Relaxed point defects in ZnPAlSe (R3m)

Each is one defect in a periodic cell, named by the atoms that it adds and removes. Nearby atoms may have rearranged, and its site needn't be the most stable one. Unless it was free, the lattice is the bulk crystal's, which may come from another functional.

One Se vacancy (Al14P14Se13Zn14, charge +2), relaxed in r2SCAN+rVV10:
55
Lattice="-9.7784 3.3873 0 -1.9557 10.162 0 -1.9557 -1.1291 -12.8904" pbc="T T T"
Zn -7.826 2.229 -12.873
Zn -3.904 9.03 -12.853
Zn -11.75 9.053 -12.864
Zn -10.158 5.417 -12.744
Zn -5.497 5.423 -12.715
Zn -7.807 9.473 -12.724
P -7.821 2.24 -10.567
P -3.909 2.265 -10.571
P -11.752 9.037 -10.561
P -9.769 5.649 -10.529
P -5.881 5.65 -10.501
P -7.816 9.025 -10.507
P -3.903 9.043 -10.544
Al -5.864 1.147 -9.809
Al -1.972 1.133 -9.809
Al -7.835 4.477 -9.827
Al -3.909 4.504 -9.801
Al -9.81 7.914 -9.84
Al -5.843 7.914 -9.805
Al -11.735 11.286 -9.822
P -5.857 1.141 -7.413
P -1.953 1.132 -7.415
P -7.826 4.5 -7.423
P -3.891 4.501 -7.408
P -9.775 7.892 -7.437
P -5.858 7.896 -7.369
P -11.713 11.281 -7.419
Al -7.814 2.254 -6.7
Al -3.899 2.254 -6.704
Al -9.769 5.644 -6.727
Al -5.859 5.604 -6.738
Al -11.717 9.028 -6.726
Al -7.842 9.05 -6.745
Al -3.869 9.043 -6.734
Se -3.923 2.295 -4.258
Se -9.811 5.644 -4.276
Se -5.885 5.577 -4.266
Se -1.946 5.647 -4.277
Se -7.908 9.089 -4.277
Se -3.845 9.076 -4.265
Se -7.837 2.268 -4.245
Zn -5.884 7.917 -4.157
Zn -7.894 4.525 -3.352
Zn -9.807 7.863 -3.353
Zn -7.815 11.349 -3.35
Zn -2.004 1.173 -3.348
Zn -3.872 4.547 -3.347
Zn -11.719 11.251 -3.347
Se -1.927 1.127 -0.967
Se -7.795 4.494 -0.971
Se -3.938 4.511 -0.967
Se -9.762 7.943 -0.976
Se -1.98 7.926 -0.964
Se -7.833 11.257 -0.97
Zn -1.947 3.405 -0.007

One Se vacancy (Al14P14Se13Zn14, charge -2), loosely relaxed in r2SCAN+rVV10:
55
Lattice="-9.7784 3.3873 0 -1.9557 10.162 0 -1.9557 -1.1291 -12.8904" pbc="T T T"
Zn -11.729 9.029 -12.886
Zn -5.869 5.675 -12.84
P -7.831 2.29 -10.556
P -3.932 2.278 -10.649
P -9.767 5.693 -10.562
P -7.792 9.074 -10.557
P -3.917 9.086 -10.594
P -5.86 5.689 -10.5
P -11.727 9.075 -10.54
Al -1.968 1.193 -9.886
Al -5.871 1.164 -9.813
Al -7.827 4.546 -9.8
Al -3.906 4.526 -9.831
Al -9.759 7.953 -9.814
Al -5.837 7.965 -9.756
Al -11.764 11.349 -9.796
P -1.936 1.281 -7.528
P -5.866 1.181 -7.387
P -7.8 4.57 -7.389
P -3.892 4.561 -7.406
P -9.734 7.998 -7.386
P -11.768 11.389 -7.375
P -5.769 8.006 -7.32
Al -3.893 2.306 -6.672
Al -9.762 5.728 -6.68
Al -5.833 5.715 -6.659
Al -11.721 9.115 -6.668
Al -7.832 2.303 -6.617
Al -7.756 9.087 -6.611
Al -3.843 9.306 -6.477
Se -3.849 2.098 -4.251
Se -9.893 5.602 -4.262
Se -5.862 5.591 -4.225
Se -1.94 5.708 -4.224
Se -7.618 8.979 -4.17
Se -10.011 12.324 -4.192
Zn -1.923 0.191 -4.14
Zn -3.856 4.397 -3.388
Zn -7.888 4.479 -3.392
Zn -9.691 7.899 -3.37
Zn -7.913 11.302 -3.378
Zn -2.809 7.915 -3.256
Zn -5.253 7.88 -3.243
Se -1.956 1.03 -1.242
Se -7.845 4.497 -0.968
Se -3.917 4.519 -0.971
Se -9.793 7.889 -0.961
Se -7.808 11.276 -0.953
Se -5.901 7.873 -0.88
Se -1.949 7.886 -0.932
Zn -1.987 3.249 -0.135
Zn -5.883 3.379 -0.016
Zn -7.848 6.746 -0.002
Zn -5.773 10.173 -0.031
Zn -2.054 10.17 -0.047

One Se vacancy (Al14P14Se13Zn14, charge -1, atomic moments summing to 0.5 μB), relaxed in r2SCAN+rVV10:
55
Lattice="-9.7784 3.3873 0 -1.9557 10.162 0 -1.9557 -1.1291 -12.8904" pbc="T T T"
Zn -5.861 5.666 -12.862
P -3.917 2.255 -10.627
P -9.766 5.681 -10.566
P -11.737 9.066 -10.557
P -7.793 9.055 -10.559
P -3.912 9.066 -10.602
P -7.828 2.281 -10.547
P -5.856 5.677 -10.52
Al -1.957 1.156 -9.862
Al -5.87 1.147 -9.82
Al -7.822 4.54 -9.807
Al -3.907 4.512 -9.838
Al -9.768 7.94 -9.829
Al -5.832 7.948 -9.771
Al -11.762 11.333 -9.806
P -1.94 1.217 -7.464
P -5.868 1.16 -7.393
P -3.888 4.533 -7.409
P -7.799 4.558 -7.387
P -9.749 7.966 -7.395
P -11.762 11.362 -7.369
P -5.785 7.977 -7.321
Al -3.902 2.281 -6.674
Al -9.762 5.703 -6.68
Al -5.826 5.688 -6.663
Al -11.723 9.087 -6.672
Al -7.826 2.292 -6.64
Al -7.777 9.067 -6.637
Al -3.853 9.215 -6.483
Se -9.905 5.59 -4.253
Se -3.873 2.078 -4.241
Se -8.036 2.217 -4.2
Se -5.804 5.641 -4.22
Se -1.973 5.756 -4.225
Se -7.667 8.974 -4.192
Zn -1.948 0.338 -3.837
Zn -3.838 4.39 -3.363
Zn -7.849 4.543 -3.372
Zn -9.747 7.913 -3.351
Zn -2.636 8.088 -3.391
Zn -5.348 7.996 -3.328
Zn -7.94 11.277 -3.35
Se -1.959 1.039 -1.216
Se -7.829 4.511 -0.963
Se -3.915 4.506 -0.96
Se -9.794 7.89 -0.954
Se -1.98 7.904 -1.001
Se -5.862 7.885 -0.945
Se -7.814 11.275 -0.944
Zn -1.983 3.271 -0.106
Zn -2.029 10.169 -0.055
Zn -5.881 3.377 -0.003
Zn -7.825 6.762 -0.016
Zn -9.795 10.168 -0.017
Zn -5.79 10.16 -0.027

One P vacancy (Al14P13Se14Zn14, charge +3), relaxed in r2SCAN+rVV10:
55
Lattice="-9.7784 3.3873 0 -1.9557 10.162 0 -1.9557 -1.1291 -12.8904" pbc="T T T"
P -7.787 2.257 -10.604
P -3.944 2.296 -10.603
P -5.884 5.592 -10.603
P -9.723 5.651 -10.609
P -11.756 8.982 -10.615
P -7.843 9.082 -10.612
Al -5.838 1.142 -9.764
Al -7.833 4.47 -9.764
Al -3.941 4.532 -9.771
Al -9.774 7.903 -9.829
Al -1.952 1.683 -9.659
Al -6.348 7.627 -9.657
Al -11.267 11 -9.654
P -5.86 1.12 -7.387
P -1.942 1.143 -7.394
P -7.808 4.502 -7.386
P -3.9 4.505 -7.396
P -9.765 7.89 -7.421
P -5.873 7.888 -7.394
P -11.704 11.264 -7.384
Al -3.92 2.26 -6.653
Al -5.847 5.615 -6.654
Al -11.719 8.993 -6.656
Al -7.833 9.038 -6.654
Al -3.895 9.028 -6.738
Al -7.793 2.263 -6.637
Al -9.738 5.649 -6.648
Se -3.907 9.045 -4.302
Se -7.839 2.27 -4.216
Se -3.935 2.267 -4.239
Se -9.784 5.648 -4.226
Se -1.96 5.626 -4.241
Se -5.857 5.663 -4.239
Se -7.831 9.04 -4.242
Zn -1.99 1.142 -3.367
Zn -5.861 7.926 -3.367
Zn -11.753 11.264 -3.364
Zn -7.804 4.544 -3.343
Zn -3.921 4.513 -3.33
Zn -9.778 7.907 -3.342
Zn -7.843 11.292 -3.343
Se -2.01 1.167 -0.955
Se -3.91 4.512 -0.954
Se -1.972 7.831 -0.951
Se -9.78 7.916 -0.964
Se -5.874 7.895 -0.982
Se -7.805 11.28 -0.963
Se -7.754 4.543 -0.933
Zn -9.78 3.386 -0.711
Zn -7.849 6.819 -0.055
Zn -5.887 10.11 -0.056
Zn -9.734 10.166 -0.058
Zn -5.822 3.336 -0.048
Zn -1.941 3.445 -0.049
Zn -3.981 6.753 -0.048

One P vacancy (Al14P13Se14Zn14, charge -3), loosely relaxed in r2SCAN+rVV10:
55
Lattice="-9.7784 3.3873 0 -1.9557 10.162 0 -1.9557 -1.1291 -12.8904" pbc="T T T"
Zn -1.971 -1.109 -12.883
Zn -7.802 2.287 -12.876
Zn -3.888 2.288 -12.861
Zn -9.768 5.639 -12.873
Zn -7.861 9.081 -12.886
Zn -5.866 5.751 -12.749
P -11.749 9.067 -10.573
P -7.832 9.086 -10.583
P -3.932 9.074 -10.575
P -7.808 2.324 -10.546
P -3.905 2.325 -10.531
P -9.765 5.669 -10.548
P -5.868 5.821 -10.411
Al -1.954 1.149 -9.79
Al -5.868 1.152 -9.793
Al -9.788 7.932 -9.818
Al -11.737 11.334 -9.825
Al -7.794 4.578 -9.736
Al -3.943 4.592 -9.746
Al -5.894 8.131 -9.459
P -2.007 0.951 -7.408
P -7.705 4.52 -7.355
P -4.005 4.579 -7.358
P -9.805 7.792 -7.43
P -7.748 11.089 -7.411
P -11.67 11.262 -7.445
Al -7.457 8.472 -7.123
Al -4.216 8.542 -7.048
Al -7.719 2.197 -6.773
Al -3.911 2.234 -6.774
Al -9.795 5.496 -6.789
Al -11.729 8.994 -6.77
Al -5.854 6.258 -6.657
Se -7.757 8.985 -4.396
Se -3.955 9.018 -4.351
Se -7.828 2.229 -4.282
Se -3.912 2.284 -4.262
Se -9.792 5.623 -4.285
Se -1.937 5.645 -4.269
Se -5.86 5.643 -4.178
Zn -1.97 1.071 -3.378
Zn -7.818 4.502 -3.365
Zn -9.694 7.921 -3.417
Zn -7.822 11.209 -3.419
Zn -11.814 11.322 -3.393
Zn -3.902 4.536 -3.297
Zn -5.859 7.915 -3.306
Se -1.97 1.161 -0.965
Se -7.821 4.517 -0.961
Se -9.752 7.914 -0.989
Se -1.967 7.922 -0.974
Se -7.841 11.329 -1
Se -3.881 4.591 -0.886
Se -5.861 7.939 -0.908
Zn -9.789 10.176 -0.009

One P vacancy (Al14P13Se14Zn14, charge +1), loosely relaxed in r2SCAN+rVV10:
55
Lattice="-9.7784 3.3873 0 -1.9557 10.162 0 -1.9557 -1.1291 -12.8904" pbc="T T T"
Zn -7.807 2.227 -12.879
Zn -3.913 2.303 -12.874
Zn -5.92 5.621 -12.882
Zn -9.818 5.673 -12.874
Zn -11.687 9.027 -12.888
Zn -7.852 9.004 -12.881
P -3.924 2.198 -10.555
P -7.878 2.277 -10.558
P -9.818 5.637 -10.553
P -5.814 5.643 -10.565
P -7.776 9.024 -10.559
P -11.74 9.084 -10.568
Al -5.912 1.112 -9.822
Al -1.962 1.055 -9.793
Al -7.82 4.547 -9.825
Al -3.874 4.479 -9.82
Al -9.769 7.924 -9.807
Al -5.775 7.921 -9.808
Al -11.801 11.335 -9.799
P -5.871 1.118 -7.417
P -1.933 1.085 -7.394
P -7.8 4.525 -7.418
P -3.888 4.49 -7.413
P -9.763 7.907 -7.409
P -5.831 7.91 -7.411
P -11.742 11.299 -7.399
Al -3.901 2.235 -6.719
Al -7.814 2.269 -6.72
Al -9.754 5.647 -6.719
Al -5.835 5.638 -6.72
Al -11.723 9.03 -6.713
Al -7.803 9.027 -6.711
Al -3.895 9.018 -6.623
Se -7.83 2.257 -4.269
Se -3.914 2.26 -4.271
Se -5.859 5.646 -4.269
Se -9.786 5.651 -4.268
Se -1.968 5.654 -4.264
Se -7.829 9.029 -4.266
Se -3.923 9.034 -4.196
Zn -7.826 4.52 -3.366
Zn -9.795 7.915 -3.351
Zn -7.827 11.287 -3.354
Zn -1.962 1.15 -3.338
Zn -3.916 4.508 -3.338
Zn -5.897 7.882 -3.32
Zn -11.727 11.289 -3.326
Se -7.773 4.546 -0.954
Se -9.791 7.916 -0.96
Se -7.803 11.289 -0.967
Se -2.001 1.156 -0.936
Se -3.919 4.509 -0.949
Se -1.958 7.845 -0.927
Se -5.888 7.888 -0.936
Zn -9.779 3.387 -0.451

One P vacancy (Al14P13Se14Zn14, charge -1), relaxed in r2SCAN+rVV10:
55
Lattice="-9.7784 3.3873 0 -1.9557 10.162 0 -1.9557 -1.1291 -12.8904" pbc="T T T"
Zn -7.769 2.267 -12.878
Zn -5.822 5.741 -12.773
Zn -7.732 9.034 -12.8
P -3.769 9.134 -10.654
P -3.884 2.321 -10.558
P -9.69 5.688 -10.574
P -11.678 9.051 -10.574
P -7.715 2.289 -10.546
P -5.805 5.8 -10.421
P -7.68 9.025 -10.448
Al -1.901 1.222 -9.869
Al -11.644 11.318 -9.862
Al -5.795 1.122 -9.762
Al -7.759 4.549 -9.785
Al -3.886 4.579 -9.771
Al -9.713 7.925 -9.801
Al -5.604 8.088 -9.588
P -2.052 1.179 -7.476
P -11.759 11.266 -7.467
P -7.85 4.401 -7.391
P -4.106 4.661 -7.37
P -9.826 7.826 -7.401
P -7.772 11.031 -7.363
Al -4.172 8.94 -7.29
Al -7.792 2.106 -6.702
Al -4.021 2.312 -6.73
Al -9.833 5.547 -6.74
Al -6.205 5.986 -6.676
Al -7.632 8.539 -6.691
Al -11.807 9.01 -6.738
Se -4.031 8.985 -4.533
Se -3.96 2.286 -4.255
Se -9.833 5.592 -4.273
Se -1.969 5.64 -4.274
Se -7.847 2.211 -4.241
Se -5.894 5.664 -4.224
Se -7.832 8.978 -4.235
Zn -2.035 1.016 -3.434
Zn -7.837 4.507 -3.367
Zn -11.877 11.324 -3.434
Zn -3.924 4.539 -3.307
Zn -9.803 7.861 -3.347
Zn -5.844 7.918 -3.292
Zn -7.834 11.245 -3.312
Se -1.944 1.14 -1.015
Se -7.761 4.527 -0.977
Se -9.76 7.897 -0.955
Se -1.949 7.926 -1.01
Se -3.882 4.593 -0.908
Se -5.818 7.93 -0.907
Se -7.763 11.279 -0.906
Zn -9.745 3.422 -0.084
Zn -1.954 3.397 -0.004
Zn -7.787 6.781 -0.01
Zn -9.774 10.169 -0.017

One P vacancy (Al14P13Se14Zn14, charge +2, atomic moments summing to 0.2 μB), relaxed in r2SCAN+rVV10:
55
Lattice="-9.7784 3.3873 0 -1.9557 10.162 0 -1.9557 -1.1291 -12.8904" pbc="T T T"
P -7.82 2.257 -10.576
P -3.925 2.25 -10.575
P -9.757 5.65 -10.578
P -5.852 5.613 -10.581
P -11.74 9.028 -10.589
P -7.822 9.059 -10.594
Al -5.862 1.127 -9.789
Al -7.826 4.5 -9.796
Al -3.904 4.508 -9.799
Al -9.769 7.912 -9.814
Al -1.948 1.35 -9.733
Al -6.082 7.769 -9.734
Al -11.535 11.168 -9.726
P -5.865 1.121 -7.4
P -1.941 1.119 -7.391
P -7.806 4.509 -7.403
P -3.896 4.501 -7.41
P -9.764 7.895 -7.412
P -5.861 7.894 -7.398
P -11.722 11.278 -7.387
Al -7.802 2.264 -6.669
Al -3.912 2.253 -6.684
Al -9.747 5.646 -6.678
Al -5.844 5.623 -6.681
Al -11.721 9.007 -6.679
Al -7.824 9.035 -6.675
Al -3.899 9.024 -6.695
Se -3.929 2.267 -4.255
Se -5.858 5.656 -4.251
Se -3.917 9.039 -4.258
Se -7.836 2.269 -4.235
Se -1.963 5.636 -4.249
Se -9.786 5.651 -4.243
Se -7.831 9.04 -4.249
Zn -1.984 1.145 -3.363
Zn -7.813 4.54 -3.352
Zn -11.746 11.274 -3.355
Zn -3.92 4.512 -3.33
Zn -9.782 7.909 -3.341
Zn -5.876 7.91 -3.347
Zn -7.837 11.295 -3.344
Se -2.012 1.167 -0.954
Se -9.781 7.916 -0.958
Se -5.877 7.892 -0.963
Se -7.809 11.287 -0.963
Se -7.762 4.547 -0.941
Se -3.913 4.511 -0.948
Se -1.963 7.835 -0.945
Zn -9.784 3.388 -0.62
Zn -5.835 3.344 -0.013
Zn -1.944 3.439 -0.013
Zn -7.85 6.814 -0.016
Zn -3.971 6.756 -0.018
Zn -5.893 10.119 -0.031
Zn -9.733 10.163 -0.024

One P vacancy (Al14P13Se14Zn14, charge -2, atomic moments summing to 0.4 μB), loosely relaxed in r2SCAN+rVV10:
55
Lattice="-9.7784 3.3873 0 -1.9557 10.162 0 -1.9557 -1.1291 -12.8904" pbc="T T T"
Zn -7.783 2.256 -12.876
Zn -3.915 2.26 -12.888
Zn -9.755 5.64 -12.889
Zn -11.709 9.027 -12.887
Zn -5.833 5.681 -12.824
Zn -7.736 9.019 -12.786
P -3.889 2.278 -10.556
P -9.715 5.659 -10.564
P -11.676 9.025 -10.554
P -3.824 9.075 -10.632
P -7.749 2.249 -10.544
P -5.814 5.713 -10.495
P -7.683 8.993 -10.443
Al -5.812 1.097 -9.754
Al -1.917 1.166 -9.843
Al -7.774 4.513 -9.794
Al -3.888 4.539 -9.782
Al -9.706 7.904 -9.77
Al -11.691 11.299 -9.825
Al -5.648 7.952 -9.541
P -2.035 1.201 -7.453
P -7.86 4.424 -7.404
P -4.057 4.661 -7.389
P -9.71 7.895 -7.373
P -7.796 11.088 -7.361
P -11.861 11.308 -7.432
Al -4.395 8.986 -7.166
Al -6.165 6.057 -6.855
Al -4.016 2.336 -6.754
Al -9.815 5.611 -6.752
Al -11.756 9.033 -6.757
Al -7.85 2.139 -6.726
Al -7.368 8.623 -6.707
Se -3.988 9.008 -4.433
Se -7.839 2.242 -4.251
Se -3.945 2.296 -4.267
Se -9.825 5.621 -4.27
Se -5.894 5.7 -4.304
Se -1.966 5.652 -4.273
Se -7.818 9.013 -4.23
Zn -2.015 1.042 -3.409
Zn -7.807 4.546 -3.391
Zn -3.963 4.563 -3.361
Zn -9.787 7.893 -3.359
Zn -11.835 11.331 -3.4
Zn -5.849 7.921 -3.299
Zn -7.828 11.268 -3.322
Se -1.944 1.134 -0.994
Se -7.768 4.52 -0.988
Se -3.891 4.553 -0.952
Se -9.766 7.891 -0.956
Se -1.933 7.905 -0.983
Se -5.831 7.914 -0.908
Se -7.758 11.273 -0.912
Zn -9.745 3.409 -0.058

One P vacancy (Al14P13Se14Zn14, charge -4, atomic moments summing to 0.3 μB), loosely relaxed in r2SCAN+rVV10:
55
Lattice="-9.7784 3.3873 0 -1.9557 10.162 0 -1.9557 -1.1291 -12.8904" pbc="T T T"
Zn -1.957 -1.123 -12.866
Zn -7.818 2.282 -12.868
Zn -9.769 5.643 -12.86
Zn -11.742 9.042 -12.881
Zn -7.846 9.057 -12.861
Zn -3.909 2.269 -12.849
Zn -5.867 5.686 -12.8
P -7.802 9.041 -10.56
P -3.942 9.036 -10.562
P -11.739 9.05 -10.558
P -7.815 2.287 -10.543
P -3.907 2.286 -10.527
P -9.77 5.654 -10.538
P -5.864 5.747 -10.482
Al -5.869 1.117 -9.775
Al -1.954 1.114 -9.774
Al -3.938 4.556 -9.755
Al -9.77 7.925 -9.784
Al -11.751 11.319 -9.786
Al -7.794 4.547 -9.749
Al -5.874 7.995 -9.408
P -5.808 0.977 -7.396
P -1.977 0.988 -7.396
P -7.731 4.532 -7.374
P -3.979 4.57 -7.375
P -9.73 7.865 -7.402
P -11.735 11.299 -7.411
Al -7.276 8.57 -7.08
Al -4.377 8.607 -7.03
Al -5.844 6.309 -6.855
Al -7.759 2.22 -6.79
Al -3.899 2.248 -6.793
Al -9.784 5.568 -6.797
Al -11.709 9.013 -6.795
Se -7.834 2.255 -4.277
Se -3.912 2.282 -4.267
Se -9.796 5.65 -4.273
Se -5.867 5.676 -4.263
Se -1.947 5.651 -4.274
Se -7.779 9.017 -4.343
Se -3.949 9.033 -4.311
Zn -1.965 1.08 -3.366
Zn -7.792 4.542 -3.383
Zn -3.943 4.551 -3.354
Zn -9.711 7.946 -3.392
Zn -7.832 11.23 -3.4
Zn -11.808 11.327 -3.388
Zn -5.868 7.916 -3.328
Se -1.962 1.148 -0.952
Se -7.824 4.524 -0.969
Se -9.772 7.905 -0.964
Se -1.961 7.907 -0.969
Se -7.832 11.32 -0.979
Se -3.894 4.548 -0.934
Se -5.861 7.92 -0.919

One Zn vacancy (Al14P14Se14Zn13, charge -2), relaxed in r2SCAN+rVV10:
55
Lattice="-9.7784 3.3873 0 -1.9557 10.162 0 -1.9557 -1.1291 -12.8904" pbc="T T T"
P -7.822 2.255 -10.571
P -3.907 2.258 -10.576
P -9.775 5.645 -10.572
P -5.865 5.647 -10.578
P -11.731 9.028 -10.573
P -7.818 9.03 -10.578
P -3.91 9.032 -10.585
Al -5.867 1.119 -9.834
Al -1.954 1.123 -9.835
Al -7.82 4.518 -9.829
Al -3.919 4.516 -9.833
Al -9.772 7.9 -9.828
Al -5.87 7.9 -9.821
Al -11.742 11.287 -9.831
P -5.857 1.114 -7.417
P -1.944 1.117 -7.417
P -7.809 4.508 -7.416
P -3.906 4.507 -7.416
P -9.764 7.899 -7.413
P -5.852 7.894 -7.425
P -11.729 11.285 -7.416
Al -7.81 2.251 -6.687
Al -3.899 2.252 -6.681
Al -9.765 5.64 -6.681
Al -11.722 9.025 -6.684
Al -5.855 5.64 -6.621
Al -7.805 9.024 -6.623
Al -3.901 9.029 -6.618
Se -7.836 2.262 -4.248
Se -3.919 2.278 -4.245
Se -9.787 5.645 -4.245
Se -1.959 5.649 -4.25
Se -5.874 5.819 -4.238
Se -7.702 8.972 -4.238
Se -4.06 8.966 -4.233
Zn -1.958 1.037 -3.376
Zn -7.727 4.567 -3.381
Zn -4.014 4.575 -3.373
Zn -9.704 7.965 -3.378
Zn -7.847 11.202 -3.378
Zn -11.835 11.353 -3.375
Se -5.869 7.902 -1.125
Se -1.973 1.12 -0.964
Se -7.823 4.534 -0.968
Se -3.908 4.528 -0.961
Se -9.764 7.894 -0.966
Se -1.972 7.888 -0.963
Se -7.812 11.286 -0.962
Zn -9.783 3.385 -0.042
Zn -5.874 3.387 -0.031
Zn -1.953 3.383 -0.037
Zn -7.713 6.839 -0.033
Zn -4.037 6.837 -0.032
Zn -5.874 10.03 -0.035
Zn -9.785 10.156 -0.031

One Al vacancy (Al13P14Se14Zn14, charge -3), relaxed in r2SCAN+rVV10:
55
Lattice="-9.7784 3.3873 0 -1.9557 10.162 0 -1.9557 -1.1291 -12.8904" pbc="T T T"
Zn -7.826 2.25 -12.884
Zn -3.918 2.265 -12.873
Zn -9.774 5.631 -12.876
Zn -5.869 5.665 -12.874
Zn -11.745 9.033 -12.878
Zn -7.81 9.042 -12.874
Zn -3.919 9.032 -12.842
P -7.827 2.252 -10.56
P -9.78 5.637 -10.553
P -5.864 5.649 -10.551
P -11.732 9.032 -10.555
P -7.817 9.032 -10.551
P -3.905 2.255 -10.549
P -3.907 9.032 -10.533
Al -5.87 1.128 -9.793
Al -7.822 4.508 -9.796
Al -3.915 4.511 -9.794
Al -9.779 7.897 -9.793
Al -1.956 1.123 -9.706
Al -5.868 7.9 -9.712
Al -11.737 11.283 -9.713
P -1.935 1.038 -7.371
P -5.799 1.127 -7.393
P -7.827 4.456 -7.396
P -3.925 4.547 -7.395
P -9.759 7.894 -7.392
P -5.777 7.934 -7.377
P -11.787 11.316 -7.38
Al -7.852 2.153 -6.786
Al -3.784 2.26 -6.781
Al -9.837 5.607 -6.784
Al -5.907 5.722 -6.785
Al -7.734 8.976 -6.784
Al -11.704 9.108 -6.786
Se -3.927 9.056 -4.417
Se -7.85 2.25 -4.288
Se -3.908 2.27 -4.281
Se -9.805 5.649 -4.282
Se -5.885 5.676 -4.285
Se -1.961 5.676 -4.283
Se -7.819 9.025 -4.283
Zn -1.97 1.016 -3.367
Zn -7.832 4.52 -3.392
Zn -3.924 4.53 -3.388
Zn -9.793 7.909 -3.377
Zn -5.759 7.98 -3.368
Zn -7.845 11.296 -3.395
Zn -11.873 11.369 -3.377
Se -1.946 1.144 -0.955
Se -7.827 4.506 -0.977
Se -3.914 4.529 -0.973
Se -9.775 7.9 -0.966
Se -5.873 7.907 -0.954
Se -1.951 7.91 -0.962
Se -7.82 11.284 -0.977

One Al vacancy (Al13P14Se14Zn14, charge -2, atomic moments summing to 0.5 μB), relaxed in r2SCAN+rVV10:
55
Lattice="-9.7784 3.3873 0 -1.9557 10.162 0 -1.9557 -1.1291 -12.8904" pbc="T T T"
Zn -3.915 2.258 -12.881
Zn -9.769 5.636 -12.885
Zn -5.87 5.661 -12.88
Zn -11.746 9.033 -12.885
Zn -7.809 9.035 -12.88
Zn -3.924 9.034 -12.868
P -3.904 2.25 -10.552
P -7.821 2.26 -10.56
P -9.778 5.648 -10.558
P -5.86 5.643 -10.556
P -11.738 9.029 -10.555
P -7.816 9.03 -10.554
P -3.932 9.041 -10.555
Al -5.868 1.122 -9.803
Al -7.822 4.52 -9.809
Al -3.919 4.503 -9.801
Al -9.777 7.908 -9.802
Al -11.758 11.302 -9.818
Al -1.947 1.127 -9.74
Al -5.875 7.886 -9.726
P -1.909 1.035 -7.395
P -5.835 1.118 -7.395
P -7.841 4.5 -7.402
P -3.94 4.502 -7.395
P -9.772 7.948 -7.395
P -5.764 7.921 -7.387
P -11.708 11.274 -7.448
Al -9.841 5.647 -6.76
Al -5.906 5.713 -6.763
Al -7.726 8.979 -6.751
Al -7.832 2.239 -6.718
Al -3.813 2.212 -6.747
Al -11.771 9.053 -6.707
Se -3.917 9.045 -4.453
Se -3.902 2.25 -4.273
Se -7.848 2.26 -4.259
Se -9.807 5.656 -4.279
Se -5.878 5.674 -4.28
Se -1.969 5.68 -4.251
Se -7.811 9.025 -4.272
Zn -1.957 0.993 -3.369
Zn -7.829 4.542 -3.378
Zn -3.932 4.511 -3.375
Zn -9.783 7.912 -3.363
Zn -5.745 7.979 -3.367
Zn -7.838 11.289 -3.371
Zn -11.878 11.385 -3.358
Se -1.95 1.138 -0.965
Se -7.828 4.511 -0.97
Se -3.91 4.524 -0.967
Se -9.775 7.9 -0.959
Se -5.866 7.906 -0.96
Se -1.953 7.91 -0.957
Se -7.821 11.285 -0.963
Zn -5.87 3.385 -0.002

One interstitial Se atom (Al14P14Se15Zn14, charge -2), loosely relaxed in r2SCAN+rVV10:
57
Lattice="-9.7784 3.3873 0 -1.9557 10.162 0 -1.9557 -1.1291 -12.8904" pbc="T T T"
Zn -3.843 2.217 -12.855
Zn -7.836 2.312 -12.886
P -7.814 2.255 -10.575
P -9.775 5.648 -10.583
P -5.865 5.648 -10.619
P -11.759 9.027 -10.624
P -7.839 9.018 -10.586
P -3.887 9.047 -10.623
P -3.886 2.243 -10.534
Al -7.82 4.512 -9.852
Al -5.848 7.911 -9.884
Al -11.738 11.279 -9.858
Al -5.864 1.108 -9.82
Al -1.931 1.122 -9.794
Al -3.93 4.517 -9.818
Al -9.811 7.907 -9.848
P -7.809 4.461 -7.489
P -9.816 7.926 -7.482
P -5.813 7.925 -7.522
P -5.84 1.064 -7.415
P -1.887 1.159 -7.393
P -3.964 4.517 -7.41
P -11.726 11.275 -7.45
Al -7.789 2.237 -6.779
Al -11.752 9.007 -6.763
Al -3.904 9.05 -6.77
Al -3.893 2.244 -6.729
Al -5.93 5.683 -6.552
Al -7.805 8.948 -6.557
Al -9.674 5.693 -6.549
Se -7.759 6.809 -5.261
Se -3.906 2.24 -4.272
Se -7.973 2.454 -4.338
Se -4.033 8.832 -4.324
Se -11.552 9.041 -4.313
Se -10.18 5.448 -4.095
Se -5.471 5.351 -4.077
Se -7.86 9.558 -4.103
Zn -6.086 7.75 -3.491
Zn -7.85 4.747 -3.449
Zn -9.572 7.85 -3.449
Zn -11.754 11.293 -3.415
Zn -2.228 0.822 -3.271
Zn -7.967 11.739 -3.265
Zn -3.515 4.38 -3.231
Se -7.816 4.549 -1.02
Se -9.759 7.892 -1.013
Se -5.895 7.884 -1.045
Se -1.961 7.908 -1.02
Se -2.008 1.07 -0.904
Se -3.827 4.479 -0.873
Se -7.845 11.367 -0.911
Zn -9.751 3.396 -0.06
Zn -3.929 6.79 -0.06
Zn -9.802 10.154 -0.061
Zn -7.821 6.778 -0.01
Zn -5.93 10.116 -0.012
